Relaxed structures from a DFT study of an adlayer of dmap on Ni-terminated δ-Ni2Si(100) (axes b < a < c)

They can include metastable forms and reference structures, such as a clean host or a free molecule. Learned potentials proposed many of the starting structures, and made any amorphous part.

A slab (C5H12NNi72OSi36), relaxed in rev-vdW-DF2 with the first 48 atoms held:
127
Lattice="13.1821 0 0 -5.6624 11.904 0 0 0 27.5" pbc="T T F"
Ni -0.02 1.707 6
Ni 10.021 3.691 6
Ni 6.881 5.675 6
Ni 3.74 7.659 6
Ni 0.599 9.643 6
Ni -2.542 11.627 6
Ni 4.464 1.849 6.646
Ni 1.323 3.833 6.646
Ni -1.818 5.817 6.646
Ni 8.223 7.801 6.646
Ni 5.083 9.785 6.646
Ni 1.942 11.769 6.646
Si 8.826 1.8 6.872
Si 5.686 3.784 6.872
Si 2.545 5.768 6.872
Si -0.596 7.752 6.872
Si -3.737 9.736 6.872
Si 6.305 11.72 6.872
Si 2.235 1.8 7.232
Si -0.905 3.784 7.232
Si 9.136 5.768 7.232
Si 5.995 7.752 7.232
Si 2.854 9.736 7.232
Si -0.286 11.72 7.232
Ni 11.055 1.849 7.459
Ni 7.914 3.833 7.459
Ni 4.773 5.817 7.459
Ni 1.632 7.801 7.459
Ni -1.508 9.785 7.459
Ni -4.649 11.769 7.459
Ni 6.571 1.707 8.104
Ni 3.43 3.691 8.104
Ni 0.289 5.675 8.104
Ni -2.851 7.659 8.104
Ni 7.19 9.643 8.104
Ni 4.049 11.627 8.104
Ni 3.47 0.277 8.508
Ni 0.33 2.261 8.508
Ni 10.371 4.245 8.508
Ni 7.23 6.229 8.508
Ni 4.09 8.213 8.508
Ni 0.949 10.197 8.508
Ni 12.169 0.135 9.154
Ni 9.028 2.119 9.154
Ni 5.887 4.103 9.154
Ni 2.747 6.087 9.154
Ni -0.394 8.071 9.154
Ni -3.535 10.055 9.154
Si 7.804 0.184 9.337
Si 5.284 10.102 9.345
Si 4.665 2.171 9.353
Si 1.526 4.155 9.362
Si -1.613 6.138 9.358
Si 8.428 8.119 9.351
Si 1.198 0.141 9.783
Si 11.232 2.132 9.781
Si 8.085 4.116 9.786
Si 4.944 6.1 9.792
Si 1.806 8.073 9.797
Si -1.324 10.061 9.791
Ni 5.557 0.11 9.915
Ni 2.418 2.086 9.925
Ni -0.719 4.078 9.93
Ni 9.316 6.054 9.924
Ni 6.183 8.04 9.916
Ni 3.035 10.023 9.926
Ni 6.895 2.219 10.532
Ni 3.752 4.2 10.535
Ni -2.531 8.168 10.532
Ni 7.507 10.155 10.529
Ni 10.026 0.223 10.588
Ni 0.63 6.21 10.568
Ni 0.014 1.738 11.031
Ni 10.037 3.735 11.033
Ni 6.896 5.727 11.042
Ni 3.765 7.731 11.017
Ni 0.669 9.699 11.017
Ni -2.499 11.666 11.04
Ni 4.453 1.815 11.583
Ni 1.299 3.781 11.589
Ni -1.849 5.775 11.584
Ni 8.203 7.773 11.582
Ni 5.053 9.757 11.582
Ni 1.935 11.769 11.574
Ni 11.046 1.834 12.188
Ni 7.879 3.807 12.207
Ni 4.725 5.794 12.205
Si 5.963 7.736 12.249
Ni -1.505 9.733 12.194
Ni -4.654 11.722 12.202
Si 6.272 11.651 12.196
Si 8.783 1.74 12.261
Si 2.232 1.764 12.255
Si 5.623 3.713 12.309
Si -0.925 3.753 12.263
Si 2.471 5.644 12.29
Si 9.112 5.747 12.255
Si -0.661 7.636 12.279
Ni 1.591 7.711 12.27
Si -3.77 9.644 12.309
Si 2.87 9.829 12.278
Si -0.276 11.683 12.251
Ni 6.542 1.671 12.891
Ni 3.401 3.628 12.908
Ni 0.234 5.586 12.924
Ni -2.884 7.604 12.904
Ni 7.166 9.598 12.875
Ni 4.083 11.651 13.005
O 2.285 9.07 13.702
H 4.081 8.661 14.67
C 3.053 8.984 14.924
H 5.696 10.009 15.07
N 4.044 11.356 15.05
H 6.121 11.731 15.226
H 8.385 1.09 15.336
H 10.119 1.511 15.34
H 2.318 6.993 15.285
H 2.043 10.8 15.42
C 5.396 10.964 15.524
C 3.047 10.372 15.568
C 9.381 0.768 15.666
C 2.39 7.953 15.817
H 1.373 8.274 16.091
H 5.396 10.864 16.627
H 2.978 7.801 16.734
H 3.218 10.266 16.658
H 9.398 0.685 16.77

A slab (C5H12NNi72OSi36), relaxed in rev-vdW-DF2 with the first 48 atoms held:
127
Lattice="13.1821 0 0 -5.6624 11.904 0 0 0 27.5" pbc="T T F"
Ni -0.02 1.707 6
Ni 10.021 3.691 6
Ni 6.881 5.675 6
Ni 3.74 7.659 6
Ni 0.599 9.643 6
Ni -2.542 11.627 6
Ni 4.464 1.849 6.646
Ni 1.323 3.833 6.646
Ni -1.818 5.817 6.646
Ni 8.223 7.801 6.646
Ni 5.083 9.785 6.646
Ni 1.942 11.769 6.646
Si 8.826 1.8 6.872
Si 5.686 3.784 6.872
Si 2.545 5.768 6.872
Si -0.596 7.752 6.872
Si -3.737 9.736 6.872
Si 6.305 11.72 6.872
Si 2.235 1.8 7.232
Si -0.905 3.784 7.232
Si 9.136 5.768 7.232
Si 5.995 7.752 7.232
Si 2.854 9.736 7.232
Si -0.286 11.72 7.232
Ni 11.055 1.849 7.459
Ni 7.914 3.833 7.459
Ni 4.773 5.817 7.459
Ni 1.632 7.801 7.459
Ni -1.508 9.785 7.459
Ni -4.649 11.769 7.459
Ni 6.571 1.707 8.104
Ni 3.43 3.691 8.104
Ni 0.289 5.675 8.104
Ni -2.851 7.659 8.104
Ni 7.19 9.643 8.104
Ni 4.049 11.627 8.104
Ni 3.47 0.277 8.508
Ni 0.33 2.261 8.508
Ni 10.371 4.245 8.508
Ni 7.23 6.229 8.508
Ni 4.09 8.213 8.508
Ni 0.949 10.197 8.508
Ni 12.169 0.135 9.154
Ni 9.028 2.119 9.154
Ni 5.887 4.103 9.154
Ni 2.747 6.087 9.154
Ni -0.394 8.071 9.154
Ni -3.535 10.055 9.154
Si -1.618 6.135 9.345
Si 8.425 8.118 9.341
Si 5.283 10.107 9.35
Si 7.806 0.187 9.357
Si 4.668 2.171 9.36
Si 1.527 4.152 9.35
Si 1.184 0.148 9.785
Si 11.226 2.134 9.79
Si 8.086 4.108 9.794
Si 4.959 6.092 9.793
Si 1.816 8.076 9.784
Si -1.331 10.068 9.78
Ni 5.562 0.111 9.93
Ni 2.416 2.087 9.924
Ni -0.718 4.073 9.916
Ni 9.317 6.054 9.937
Ni 6.176 8.045 9.913
Ni 3.037 10.021 9.923
Ni 10.034 0.232 10.531
Ni 3.752 4.2 10.533
Ni 0.607 6.187 10.528
Ni 7.515 10.151 10.531
Ni 6.911 2.247 10.569
Ni -2.536 8.158 10.583
Ni -0.002 1.762 11.039
Ni 10.036 3.766 11.02
Ni 6.951 5.728 11.024
Ni 3.782 7.696 11.04
Ni 0.632 9.672 11.032
Ni -2.529 11.671 11.034
Ni 4.43 1.804 11.586
Ni 1.302 3.807 11.58
Ni -1.839 5.793 11.581
Ni 8.215 7.787 11.576
Ni 5.067 9.754 11.579
Ni 1.914 11.716 11.582
Ni 11.008 1.826 12.195
Si -0.937 3.769 12.247
Ni 4.776 5.762 12.198
Si -0.629 7.678 12.227
Si 6 7.716 12.244
Ni 1.627 7.754 12.205
Ni -1.519 9.766 12.183
Ni -4.689 11.744 12.205
Si 8.752 1.683 12.26
Si 2.208 1.779 12.254
Si 5.612 3.663 12.288
Ni 7.861 3.752 12.285
Si 2.511 5.678 12.309
Si 9.171 5.842 12.31
Si -3.783 9.678 12.259
Si 2.847 9.701 12.254
Si 6.237 11.649 12.311
Si -0.307 11.687 12.262
Ni 6.518 1.615 12.92
Ni 3.391 3.635 12.906
Ni 0.267 5.63 12.882
Ni 7.155 9.608 12.883
Ni 4.013 11.57 12.902
Ni -2.831 7.687 12.989
O 8.623 5.072 13.729
H -2.042 5.483 14.867
H 10.157 3.201 14.999
N -2.985 7.357 15.004
H 8.082 7.584 15.047
C 9.03 5.055 15.113
H 8.417 2.999 15.32
H -0.886 7.54 15.274
H -1.788 9.079 15.323
C 10.265 5.913 15.382
H -4.168 9.062 15.38
C 9.296 3.62 15.542
C -1.808 8.024 15.624
C 8.97 7.98 15.556
H 8.168 5.448 15.681
H -2.739 5.854 16.475
H 9.494 3.572 16.623
H 8.897 7.789 16.644
H -1.867 7.948 16.727

A slab (C5H12NNi72OSi36), relaxed in rev-vdW-DF2 with the first 48 atoms held:
127
Lattice="13.1821 0 0 -5.6624 11.904 0 0 0 27.5" pbc="T T F"
Ni -0.02 1.707 6
Ni 10.021 3.691 6
Ni 6.881 5.675 6
Ni 3.74 7.659 6
Ni 0.599 9.643 6
Ni -2.542 11.627 6
Ni 4.464 1.849 6.646
Ni 1.323 3.833 6.646
Ni -1.818 5.817 6.646
Ni 8.223 7.801 6.646
Ni 5.083 9.785 6.646
Ni 1.942 11.769 6.646
Si 8.826 1.8 6.872
Si 5.686 3.784 6.872
Si 2.545 5.768 6.872
Si -0.596 7.752 6.872
Si -3.737 9.736 6.872
Si 6.305 11.72 6.872
Si 2.235 1.8 7.232
Si -0.905 3.784 7.232
Si 9.136 5.768 7.232
Si 5.995 7.752 7.232
Si 2.854 9.736 7.232
Si -0.286 11.72 7.232
Ni 11.055 1.849 7.459
Ni 7.914 3.833 7.459
Ni 4.773 5.817 7.459
Ni 1.632 7.801 7.459
Ni -1.508 9.785 7.459
Ni -4.649 11.769 7.459
Ni 6.571 1.707 8.104
Ni 3.43 3.691 8.104
Ni 0.289 5.675 8.104
Ni -2.851 7.659 8.104
Ni 7.19 9.643 8.104
Ni 4.049 11.627 8.104
Ni 3.47 0.277 8.508
Ni 0.33 2.261 8.508
Ni 10.371 4.245 8.508
Ni 7.23 6.229 8.508
Ni 4.09 8.213 8.508
Ni 0.949 10.197 8.508
Ni 12.169 0.135 9.154
Ni 9.028 2.119 9.154
Ni 5.887 4.103 9.154
Ni 2.747 6.087 9.154
Ni -0.394 8.071 9.154
Ni -3.535 10.055 9.154
Si -1.618 6.135 9.345
Si 8.425 8.118 9.34
Si 7.807 0.187 9.357
Si 4.668 2.171 9.36
Si 1.527 4.152 9.351
Si 5.283 10.107 9.351
Si 1.184 0.148 9.785
Si 11.225 2.135 9.79
Si 8.086 4.108 9.793
Si 4.959 6.092 9.793
Si 1.816 8.076 9.784
Si -1.33 10.069 9.78
Ni 5.562 0.111 9.93
Ni 2.416 2.087 9.924
Ni -0.719 4.073 9.916
Ni 9.317 6.054 9.937
Ni 6.176 8.045 9.913
Ni 3.037 10.021 9.924
Ni 10.034 0.232 10.531
Ni 3.752 4.2 10.533
Ni 0.608 6.187 10.528
Ni 7.515 10.151 10.531
Ni 6.912 2.248 10.57
Ni -2.535 8.158 10.583
Ni -0.002 1.762 11.039
Ni 10.035 3.766 11.021
Ni 6.951 5.728 11.024
Ni 3.783 7.696 11.04
Ni 0.632 9.672 11.032
Ni -2.529 11.671 11.033
Ni 4.431 1.805 11.586
Ni 1.301 3.807 11.58
Ni -1.839 5.793 11.581
Ni 8.216 7.788 11.576
Ni 5.067 9.754 11.58
Ni 1.915 11.717 11.583
Ni 11.008 1.826 12.196
Si -0.937 3.769 12.248
Ni 4.777 5.762 12.198
Si -0.628 7.679 12.224
Si 6 7.716 12.244
Ni 1.627 7.754 12.204
Ni -1.519 9.767 12.182
Ni -4.69 11.744 12.205
Si 8.752 1.685 12.263
Si 2.208 1.779 12.254
Si 5.613 3.663 12.289
Ni 7.861 3.753 12.287
Si 2.511 5.677 12.31
Si 9.171 5.845 12.31
Si -3.783 9.679 12.258
Si 2.848 9.702 12.254
Si 6.237 11.65 12.312
Si -0.307 11.687 12.262
Ni 6.518 1.615 12.922
Ni 3.391 3.635 12.906
Ni 0.267 5.631 12.882
Ni 7.156 9.608 12.884
Ni 4.013 11.571 12.902
Ni -2.83 7.688 12.989
O 8.624 5.074 13.728
H -2.053 5.481 14.876
H 10.13 3.209 15.033
N -2.979 7.364 15.005
C 9.016 5.071 15.116
H 8.091 7.614 15.057
H 8.385 3.022 15.336
H -0.877 7.525 15.265
H -1.762 9.073 15.317
C 10.257 5.921 15.386
H -4.141 9.084 15.38
C 9.266 3.639 15.563
C -1.792 8.019 15.619
C 8.986 8.002 15.56
H 8.153 5.479 15.673
H -2.751 5.863 16.48
H 9.451 3.599 16.646
H 8.917 7.817 16.649
H -1.847 7.945 16.722

A slab (C5H12NNi72OSi36), relaxed in rev-vdW-DF2 with the first 48 atoms held:
127
Lattice="13.1821 0 0 -5.6624 11.904 0 0 0 27.5" pbc="T T F"
Ni -0.02 1.707 6
Ni 10.021 3.691 6
Ni 6.881 5.675 6
Ni 3.74 7.659 6
Ni 0.599 9.643 6
Ni -2.542 11.627 6
Ni 4.464 1.849 6.646
Ni 1.323 3.833 6.646
Ni -1.818 5.817 6.646
Ni 8.223 7.801 6.646
Ni 5.083 9.785 6.646
Ni 1.942 11.769 6.646
Si 8.826 1.8 6.872
Si 5.686 3.784 6.872
Si 2.545 5.768 6.872
Si -0.596 7.752 6.872
Si -3.737 9.736 6.872
Si 6.305 11.72 6.872
Si 2.235 1.8 7.232
Si -0.905 3.784 7.232
Si 9.136 5.768 7.232
Si 5.995 7.752 7.232
Si 2.854 9.736 7.232
Si -0.286 11.72 7.232
Ni 11.055 1.849 7.459
Ni 7.914 3.833 7.459
Ni 4.773 5.817 7.459
Ni 1.632 7.801 7.459
Ni -1.508 9.785 7.459
Ni -4.649 11.769 7.459
Ni 6.571 1.707 8.104
Ni 3.43 3.691 8.104
Ni 0.289 5.675 8.104
Ni -2.851 7.659 8.104
Ni 7.19 9.643 8.104
Ni 4.049 11.627 8.104
Ni 3.47 0.277 8.508
Ni 0.33 2.261 8.508
Ni 10.371 4.245 8.508
Ni 7.23 6.229 8.508
Ni 4.09 8.213 8.508
Ni 0.949 10.197 8.508
Ni 12.169 0.135 9.154
Ni 9.028 2.119 9.154
Ni 5.887 4.103 9.154
Ni 2.747 6.087 9.154
Ni -0.394 8.071 9.154
Ni -3.535 10.055 9.154
Si 8.438 8.118 9.339
Si 5.274 10.104 9.277
Si 7.805 0.184 9.35
Si 4.664 2.171 9.357
Si 1.525 4.154 9.359
Si -1.614 6.136 9.356
Si 1.193 0.135 9.786
Si 11.233 2.133 9.782
Si 8.087 4.112 9.784
Si 4.942 6.099 9.796
Si 1.803 8.078 9.782
Si -1.327 10.06 9.796
Ni 5.559 0.104 9.916
Ni 2.415 2.087 9.927
Ni -0.724 4.067 9.927
Ni 9.319 6.053 9.921
Ni 6.186 8.045 9.865
Ni 3.03 10.024 9.923
Ni 10.023 0.25 10.539
Ni 6.9 2.204 10.535
Ni 3.751 4.206 10.539
Ni 0.603 6.173 10.526
Ni -2.523 8.165 10.534
Ni 7.507 10.129 10.591
Ni 0.012 1.742 11.041
Ni 10.044 3.737 11.039
Ni 6.903 5.724 11.035
Ni -2.493 11.681 11.027
Ni 3.763 7.733 11.075
Ni 0.625 9.683 11.085
Ni 5.061 9.803 11.475
Ni 4.451 1.819 11.585
Ni 1.304 3.804 11.589
Ni -1.842 5.787 11.584
Ni 8.19 7.777 11.565
Ni 1.952 11.703 11.585
Si 5.964 7.749 12.145
Si 8.771 1.723 12.246
Ni 11.032 1.826 12.212
Ni 7.881 3.801 12.201
Si 9.111 5.748 12.247
Ni 4.747 5.782 12.222
Ni 1.583 7.722 12.188
Ni -1.565 9.755 12.223
Ni -4.638 11.729 12.197
Si -0.283 11.688 12.243
Si 6.291 11.663 12.168
Si 2.228 1.782 12.258
Si 5.627 3.697 12.319
Si -0.923 3.759 12.254
Si 2.49 5.666 12.329
Si -0.67 7.671 12.313
Si -3.834 9.627 12.307
Si 2.827 9.643 12.293
Ni 6.553 1.647 12.891
Ni 3.402 3.637 12.915
Ni 0.247 5.623 12.905
Ni -2.902 7.607 12.898
Ni 4.091 11.633 12.914
Ni 7.072 9.604 12.994
O 3.341 10.058 13.94
H 4.527 8.368 14.182
C 4.129 9.188 14.809
N 6.674 9.556 15.006
H 6.238 7.472 15.114
H 5.189 11.045 15.101
H 7.958 7.894 15.259
H 7.462 11.511 15.262
H 2.367 8.074 15.363
C 5.297 9.989 15.405
H -4.528 10.193 15.417
C 6.942 8.197 15.541
C 7.628 10.499 15.652
C 3.189 8.615 15.855
H 3.728 7.91 16.507
H 2.762 9.417 16.475
H 5.248 9.953 16.512
H 6.844 8.197 16.644
H 7.481 10.493 16.749

A slab (C5H12NNi72OSi36), relaxed in rev-vdW-DF2 with the first 48 atoms held:
127
Lattice="13.1821 0 0 -5.6624 11.904 0 0 0 27.5" pbc="T T F"
Ni -0.02 1.707 6
Ni 10.021 3.691 6
Ni 6.881 5.675 6
Ni 3.74 7.659 6
Ni 0.599 9.643 6
Ni -2.542 11.627 6
Ni 4.464 1.849 6.646
Ni 1.323 3.833 6.646
Ni -1.818 5.817 6.646
Ni 8.223 7.801 6.646
Ni 5.083 9.785 6.646
Ni 1.942 11.769 6.646
Si 8.826 1.8 6.872
Si 5.686 3.784 6.872
Si 2.545 5.768 6.872
Si -0.596 7.752 6.872
Si -3.737 9.736 6.872
Si 6.305 11.72 6.872
Si 2.235 1.8 7.232
Si -0.905 3.784 7.232
Si 9.136 5.768 7.232
Si 5.995 7.752 7.232
Si 2.854 9.736 7.232
Si -0.286 11.72 7.232
Ni 11.055 1.849 7.459
Ni 7.914 3.833 7.459
Ni 4.773 5.817 7.459
Ni 1.632 7.801 7.459
Ni -1.508 9.785 7.459
Ni -4.649 11.769 7.459
Ni 6.571 1.707 8.104
Ni 3.43 3.691 8.104
Ni 0.289 5.675 8.104
Ni -2.851 7.659 8.104
Ni 7.19 9.643 8.104
Ni 4.049 11.627 8.104
Ni 3.47 0.277 8.508
Ni 0.33 2.261 8.508
Ni 10.371 4.245 8.508
Ni 7.23 6.229 8.508
Ni 4.09 8.213 8.508
Ni 0.949 10.197 8.508
Ni 12.169 0.135 9.154
Ni 9.028 2.119 9.154
Ni 5.887 4.103 9.154
Ni 2.747 6.087 9.154
Ni -0.394 8.071 9.154
Ni -3.535 10.055 9.154
Si 7.804 0.182 9.337
Si 4.666 2.167 9.348
Si 1.523 4.155 9.348
Si -1.616 6.14 9.36
Si 8.428 8.123 9.36
Si 5.287 10.104 9.352
Si 1.199 0.14 9.792
Si 11.238 2.126 9.783
Si 8.092 4.116 9.78
Si 4.944 6.1 9.785
Si 1.803 8.086 9.791
Si -1.337 10.058 9.796
Ni 5.556 0.101 9.938
Ni 2.417 2.094 9.912
Ni -0.724 4.07 9.924
Ni 9.322 6.062 9.93
Ni 6.175 8.039 9.924
Ni 3.042 10.025 9.915
Ni 10.035 0.235 10.528
Ni 3.758 4.198 10.531
Ni 0.611 6.183 10.533
Ni 7.51 10.151 10.532
Ni 6.884 2.209 10.587
Ni -2.513 8.196 10.57
Ni 0.023 1.747 11.038
Ni 10.054 3.722 11.032
Ni 6.894 5.721 11.031
Ni 3.756 7.712 11.041
Ni 0.619 9.724 11.011
Ni -2.477 11.678 11.024
Ni 4.453 1.827 11.589
Ni 1.308 3.805 11.577
Ni -1.843 5.767 11.586
Ni 8.189 7.758 11.586
Ni 5.057 9.758 11.583
Ni 1.933 11.755 11.572
Si 8.797 1.735 12.215
Si 2.234 1.768 12.239
Ni 11.052 1.803 12.204
Si 5.638 3.723 12.249
Ni 7.902 3.82 12.186
Ni 4.736 5.79 12.205
Ni 1.581 7.781 12.196
Ni -4.651 11.716 12.196
Si -0.911 3.751 12.255
Si 2.48 5.701 12.307
Si 9.116 5.737 12.262
Si -0.672 7.632 12.287
Si 5.967 7.732 12.255
Si -3.81 9.618 12.287
Ni -1.563 9.698 12.28
Si 2.816 9.726 12.251
Si 6.267 11.628 12.311
Si -0.224 11.8 12.305
Ni 3.393 3.655 12.883
Ni 0.257 5.616 12.906
Ni -2.909 7.569 12.926
Ni 7.151 9.588 12.905
Ni 4.024 11.587 12.882
Ni 6.599 1.741 13.005
O -0.643 10.901 13.688
H 3.33 0.75 14.84
N 6.486 1.484 15.045
C -0.7 11.225 15.088
H 8.584 1.158 15.201
H 4.527 2.322 15.159
H 1.42 11.394 15.189
H 8.079 2.867 15.267
H -2.83 11.009 15.25
H 5.86 3.466 15.417
C -2.07 11.779 15.447
C 6.22 0.091 15.517
C 7.825 1.85 15.589
C 5.511 2.446 15.622
H -0.581 10.253 15.604
H 3.546 0.146 16.513
H 6.219 0.106 16.626
H 7.811 1.8 16.695
H 5.432 2.299 16.716

A slab (C10H24N2Ni72O2Si36), relaxed in rev-vdW-DF2 with the first 48 atoms held:
146
Lattice="13.1821 0 0 -5.6624 11.904 0 0 0 27.5" pbc="T T F"
Ni -0.02 1.707 6
Ni 10.021 3.691 6
Ni 6.881 5.675 6
Ni 3.74 7.659 6
Ni 0.599 9.643 6
Ni -2.542 11.627 6
Ni 4.464 1.849 6.646
Ni 1.323 3.833 6.646
Ni -1.818 5.817 6.646
Ni 8.223 7.801 6.646
Ni 5.083 9.785 6.646
Ni 1.942 11.769 6.646
Si 8.826 1.8 6.872
Si 5.686 3.784 6.872
Si 2.545 5.768 6.872
Si -0.596 7.752 6.872
Si -3.737 9.736 6.872
Si 6.305 11.72 6.872
Si 2.235 1.8 7.232
Si -0.905 3.784 7.232
Si 9.136 5.768 7.232
Si 5.995 7.752 7.232
Si 2.854 9.736 7.232
Si -0.286 11.72 7.232
Ni 11.055 1.849 7.459
Ni 7.914 3.833 7.459
Ni 4.773 5.817 7.459
Ni 1.632 7.801 7.459
Ni -1.508 9.785 7.459
Ni -4.649 11.769 7.459
Ni 6.571 1.707 8.104
Ni 3.43 3.691 8.104
Ni 0.289 5.675 8.104
Ni -2.851 7.659 8.104
Ni 7.19 9.643 8.104
Ni 4.049 11.627 8.104
Ni 3.47 0.277 8.508
Ni 0.33 2.261 8.508
Ni 10.371 4.245 8.508
Ni 7.23 6.229 8.508
Ni 4.09 8.213 8.508
Ni 0.949 10.197 8.508
Ni 12.169 0.135 9.154
Ni 9.028 2.119 9.154
Ni 5.887 4.103 9.154
Ni 2.747 6.087 9.154
Ni -0.394 8.071 9.154
Ni -3.535 10.055 9.154
Si 7.801 0.185 9.335
Si -1.614 6.133 9.335
Si 8.424 8.117 9.345
Si 5.281 10.102 9.346
Si 4.665 2.172 9.361
Si 1.528 4.154 9.361
Si 1.191 0.147 9.778
Si 11.227 2.139 9.781
Si 8.08 4.112 9.794
Si 4.95 6.097 9.796
Si 1.813 8.071 9.794
Si -1.321 10.066 9.781
Ni 5.559 0.116 9.922
Ni 2.416 2.085 9.927
Ni -0.713 4.078 9.922
Ni 9.316 6.053 9.923
Ni 6.18 8.044 9.911
Ni 3.034 10.021 9.923
Ni 3.75 4.198 10.533
Ni 7.511 10.151 10.524
Ni 10.027 0.218 10.58
Ni 6.905 2.247 10.562
Ni 0.633 6.208 10.562
Ni -2.54 8.156 10.58
Ni 0.004 1.747 11.028
Ni 10.026 3.776 11.015
Ni 6.921 5.733 11.019
Ni 3.774 7.721 11.019
Ni 0.674 9.684 11.014
Ni -2.517 11.666 11.028
Ni 4.435 1.801 11.59
Ni 1.292 3.787 11.59
Ni -1.824 5.8 11.569
Ni 8.209 7.758 11.586
Ni 5.05 9.754 11.586
Ni 1.929 11.756 11.568
Si 8.766 1.729 12.216
Ni 11.026 1.853 12.175
Ni 4.749 5.779 12.21
Si -0.635 7.666 12.217
Si -3.766 9.669 12.197
Ni -1.492 9.761 12.174
Ni -4.671 11.736 12.204
Si 6.257 11.664 12.2
Si 2.216 1.769 12.259
Si 5.597 3.679 12.295
Si -0.947 3.775 12.263
Ni 7.839 3.775 12.275
Si 2.489 5.643 12.295
Si 9.209 5.816 12.28
Ni 1.612 7.708 12.274
Si 5.978 7.725 12.251
Si 2.866 9.822 12.28
Si -0.277 11.678 12.264
Ni 6.522 1.633 12.909
Ni 3.388 3.625 12.914
Ni 0.244 5.599 12.909
Ni 7.166 9.604 12.851
Ni -2.833 7.695 12.995
Ni 4.072 11.659 12.995
O 8.785 4.981 13.727
O 2.295 9.08 13.726
H 7.679 6.477 14.658
H 4.12 8.727 14.661
C 8.387 5.669 14.93
C 3.085 9.018 14.93
N -3.04 7.545 15.05
H 8.243 8.505 15.097
H 5.706 10.116 15.106
N 4.018 11.411 15.051
H -3.539 9.595 15.222
H 6.081 11.85 15.226
H 8.307 1.108 15.279
H 10.027 1.582 15.294
H 6.869 4.189 15.3
H -1.003 7.002 15.286
H 2.404 7.009 15.299
H -1.321 8.758 15.295
H 10.457 5.496 15.425
H 2.034 10.808 15.425
C -3.937 8.622 15.536
C 5.376 11.07 15.541
C 9.308 0.824 15.632
C 9.655 6.236 15.576
C -1.694 7.782 15.634
C 3.048 10.406 15.576
C 7.702 4.664 15.838
C 2.471 7.966 15.837
H 8.41 3.879 16.148
H 1.456 8.265 16.142
H -4.008 8.587 16.642
H 5.373 10.996 16.647
H 9.312 0.768 16.738
H 7.306 5.16 16.736
H 9.492 6.352 16.666
H -1.749 7.765 16.741
H 3.087 7.823 16.738
H 3.223 10.308 16.667

A slab (C10H24N2Ni72O2Si36), relaxed in rev-vdW-DF2 with the first 48 atoms held:
146
Lattice="13.1821 0 0 -5.6624 11.904 0 0 0 27.5" pbc="T T F"
Ni -0.02 1.707 6
Ni 10.021 3.691 6
Ni 6.881 5.675 6
Ni 3.74 7.659 6
Ni 0.599 9.643 6
Ni -2.542 11.627 6
Ni 4.464 1.849 6.646
Ni 1.323 3.833 6.646
Ni -1.818 5.817 6.646
Ni 8.223 7.801 6.646
Ni 5.083 9.785 6.646
Ni 1.942 11.769 6.646
Si 8.826 1.8 6.872
Si 5.686 3.784 6.872
Si 2.545 5.768 6.872
Si -0.596 7.752 6.872
Si -3.737 9.736 6.872
Si 6.305 11.72 6.872
Si 2.235 1.8 7.232
Si -0.905 3.784 7.232
Si 9.136 5.768 7.232
Si 5.995 7.752 7.232
Si 2.854 9.736 7.232
Si -0.286 11.72 7.232
Ni 11.055 1.849 7.459
Ni 7.914 3.833 7.459
Ni 4.773 5.817 7.459
Ni 1.632 7.801 7.459
Ni -1.508 9.785 7.459
Ni -4.649 11.769 7.459
Ni 6.571 1.707 8.104
Ni 3.43 3.691 8.104
Ni 0.289 5.675 8.104
Ni -2.851 7.659 8.104
Ni 7.19 9.643 8.104
Ni 4.049 11.627 8.104
Ni 3.47 0.277 8.508
Ni 0.33 2.261 8.508
Ni 10.371 4.245 8.508
Ni 7.23 6.229 8.508
Ni 4.09 8.213 8.508
Ni 0.949 10.197 8.508
Ni 12.169 0.135 9.154
Ni 9.028 2.119 9.154
Ni 5.887 4.103 9.154
Ni 2.747 6.087 9.154
Ni -0.394 8.071 9.154
Ni -3.535 10.055 9.154
Si 7.804 0.18 9.325
Si 4.662 2.167 9.343
Si 1.522 4.155 9.347
Si -1.615 6.138 9.358
Si 8.428 8.12 9.358
Si 5.286 10.101 9.351
Si 1.195 0.135 9.79
Si 11.242 2.131 9.78
Si 8.093 4.115 9.779
Si 4.942 6.105 9.786
Si 1.802 8.075 9.796
Si -1.329 10.065 9.794
Ni 5.561 0.109 9.904
Ni 2.417 2.086 9.923
Ni -0.72 4.083 9.925
Ni 9.317 6.052 9.927
Ni 6.186 8.044 9.924
Ni 3.033 10.021 9.923
Ni 6.888 2.222 10.523
Ni -2.532 8.165 10.53
Ni 10.024 0.221 10.577
Ni 3.741 4.188 10.588
Ni 0.629 6.21 10.566
Ni 7.528 10.174 10.557
Ni 0.058 1.748 11.012
Ni 10.049 3.73 11.03
Ni 6.897 5.713 11.031
Ni 3.749 7.732 11.019
Ni 0.656 9.701 11.015
Ni -2.506 11.689 11.016
Ni 4.437 1.81 11.58
Ni 1.314 3.813 11.585
Ni -1.84 5.771 11.586
Ni 8.196 7.748 11.588
Ni 5.04 9.748 11.587
Ni 1.932 11.772 11.562
Si 8.803 1.741 12.239
Ni 11.076 1.825 12.171
Si 5.643 3.728 12.183
Ni 7.896 3.802 12.207
Ni 4.739 5.817 12.194
Ni -1.528 9.747 12.197
Si 6.265 11.629 12.172
Si -0.29 11.688 12.246
Si 2.25 1.872 12.279
Si -0.895 3.744 12.265
Si 2.484 5.673 12.272
Si 9.125 5.736 12.26
Si -0.668 7.652 12.283
Ni 1.582 7.728 12.28
Si 5.957 7.732 12.263
Si -3.788 9.605 12.285
Si 2.861 9.836 12.28
Ni -4.671 11.668 12.264
Ni 6.551 1.674 12.859
Ni 0.238 5.602 12.918
Ni -2.881 7.592 12.909
Ni 7.144 9.559 12.894
Ni 3.47 3.693 13.008
Ni 4.083 11.66 12.988
O 1.684 1.11 13.723
O 2.233 9.134 13.718
H 3.527 0.685 14.59
H 3.93 8.673 14.826
C 2.508 0.99 14.9
H 5.158 2.038 15.021
C 2.915 9.089 14.983
N 4.026 11.418 15.037
N 3.488 3.36 15.061
H 5.608 9.989 15.078
H 5.562 3.764 15.192
H -3.877 10.893 15.229
H 6.114 11.689 15.216
H 8.46 1.226 15.279
H 10.212 1.552 15.282
H 2.145 4.96 15.387
H 3.871 5.421 15.35
H 1.913 7.231 15.378
H 1.994 10.977 15.354
H 1.508 2.78 15.485
C 4.855 2.983 15.498
C 5.352 10.961 15.523
C 9.435 0.856 15.623
C 2.519 2.356 15.588
C 2.969 10.506 15.559
C 3.156 4.661 15.693
C -3.761 11.828 15.795
C 2.107 8.181 15.895
H 1.134 8.64 16.129
H 0.91 0.24 16.156
H 4.882 2.867 16.6
H 5.343 10.875 16.628
H 9.443 0.796 16.73
H 2.728 2.223 16.669
H 3.097 10.439 16.659
H -3.112 11.637 16.662
H 3.2 4.576 16.797
H 2.647 7.981 16.832
